Relaxed structures: Fm-3m RbI(100) on Pnma Sr3GeO(010)

2 cells of RbI(100) on 1 of Sr3GeO(010), with [010] along [100]; the film is strained by −2.6% and −2.7% in the plane and +0.4% along its normal. The learned potential PET-MAD placed the film on the substrate, for up to three pairs of terminations. DFT then relaxed up to 6 Å on each side of the interface, with the rest of the substrate held and the rest of the film rigid, and the same atoms of each slab alone.

The interface (10 Ge, 10 I, 10 O, 10 Rb and 30 Sr atoms), relaxed in r2SCAN+rVV10:
70
Lattice="7.1166 0 0 0 7.1282 0 0 0 56" pbc="T T F"
O 3.639 3.915 6.87
Sr 5.51 5 7.069
Sr 2.041 5.384 7.111
Sr 3.467 2.792 8.898
Sr 7.018 0.613 9.173
Ge 0.242 3.669 9.224
Ge 3.856 6.902 9.184
Sr 5.536 5.107 11.32
Sr 2.006 5.509 11.306
O 0.027 0.052 11.642
O 3.579 3.509 11.714
Sr 5.129 1.579 11.999
Sr 1.606 1.997 12.004
Ge 3.441 0.027 14.198
Ge 6.999 3.537 14.198
Sr 3.603 3.969 14.198
Sr 0.045 6.723 14.198
Sr 5.167 1.61 16.42
Sr 1.608 1.954 16.42
O 0 0 16.715
O 3.558 3.564 16.715
Sr 5.508 5.174 17.009
Sr 1.95 5.518 17.009
Sr 7.072 0.405 19.232
Sr 3.513 3.159 19.232
Ge 0.117 3.591 19.232
Ge 3.675 7.101 19.232
Sr 5.508 5.174 21.455
Sr 1.95 5.518 21.455
O 0 0 21.749
O 3.558 3.564 21.749
Sr 5.167 1.61 22.044
Sr 1.608 1.954 22.044
Ge 3.441 0.027 24.266
Ge 6.999 3.537 24.266
Sr 3.603 3.969 24.266
Sr 0.045 6.723 24.266
Sr 5.142 1.587 26.447
Sr 1.629 1.974 26.437
O 3.577 3.514 26.748
O 0.022 0.043 26.814
Sr 5.516 5.113 27.116
Sr 1.992 5.482 27.139
Sr 7.049 0.598 29.234
Ge 0.242 3.685 29.241
Ge 3.837 6.897 29.248
Sr 3.478 2.82 29.56
Sr 5.533 4.995 31.386
Sr 2.091 5.424 31.403
O 3.65 3.847 31.7
Rb 3.582 3.181 34.269
I 0.058 4.199 34.348
I 3.543 6.795 34.4
Rb 7.093 0.634 34.483
I 3.679 3.502 38.029
I 0.096 0.208 38.065
Rb 0.119 3.774 38.065
Rb 3.654 7.068 38.059
Rb 0.118 0.05 41.722
I 3.677 0.05 41.722
I 0.118 3.614 41.722
Rb 3.677 3.614 41.722
I 0.116 0.052 45.391
Rb 3.687 0.059 45.398
Rb 0.129 3.623 45.398
I 3.674 3.616 45.391
Rb 0.119 0.052 49.051
I 3.677 0.051 49.07
I 0.118 3.615 49.07
Rb 3.678 3.616 49.051

The strained slab of Fm-3m RbI(100) alone (10 I and 10 Rb atoms), relaxed in r2SCAN+rVV10:
20
Lattice="7.1166 0 0 0 7.1282 0 0 0 28" pbc="T T F"
I 3.678 0.096 6.649
I 0.126 3.644 6.643
Rb 0.12 0.075 6.698
Rb 3.686 3.659 6.692
I 0.135 0.033 10.348
Rb 3.694 0.026 10.331
Rb 0.137 3.595 10.327
I 3.694 3.594 10.341
Rb 0.134 0.013 14.01
I 3.693 0.013 14.01
I 0.134 3.577 14.01
Rb 3.693 3.577 14.01
I 0.131 0.015 17.679
Rb 3.703 0.021 17.686
Rb 0.145 3.585 17.686
I 3.69 3.579 17.679
Rb 0.135 0.015 21.338
Rb 3.694 3.579 21.338
I 3.693 0.014 21.357
I 0.134 3.578 21.357
